Relaxed surfaces of W3S5Se (Cc)

Miller indices refer to the conventional cell with roughly a = 9.6 Å, b = 5.5 Å, c = 13.0 Å, beta = 104.2°. A slab's termination, or an adsorbate's site, needn't be the most stable one. Unless it was free, the lattice is the bulk crystal's, which may come from another functional.

A (001) slab (10 S, 2 Se and 6 W atoms), relaxed in r2SCAN+rVV10 with the first 6 atoms held:
18
Lattice="5.525 0 0 -2.7627 4.7847 0 0 0 24.3401" pbc="T T F"
S 3.913 0.405 10.649
S 1.15 1.995 10.616
S -1.617 3.593 10.649
Se 0.232 3.584 13.691
S 0.233 0.394 13.851
S 2.995 1.99 13.851
Se 1.148 1.998 7.364
S 3.911 0.402 7.531
S -1.613 3.593 7.531
W 0.219 0.388 9.083
W 3.007 1.998 9.083
W 0.219 3.607 9.086
W 3.925 0.41 15.407
W 1.163 1.974 15.408
W -1.627 3.585 15.408
S 0.233 3.585 16.938
S 0.233 0.395 16.972
S 2.995 1.989 16.972
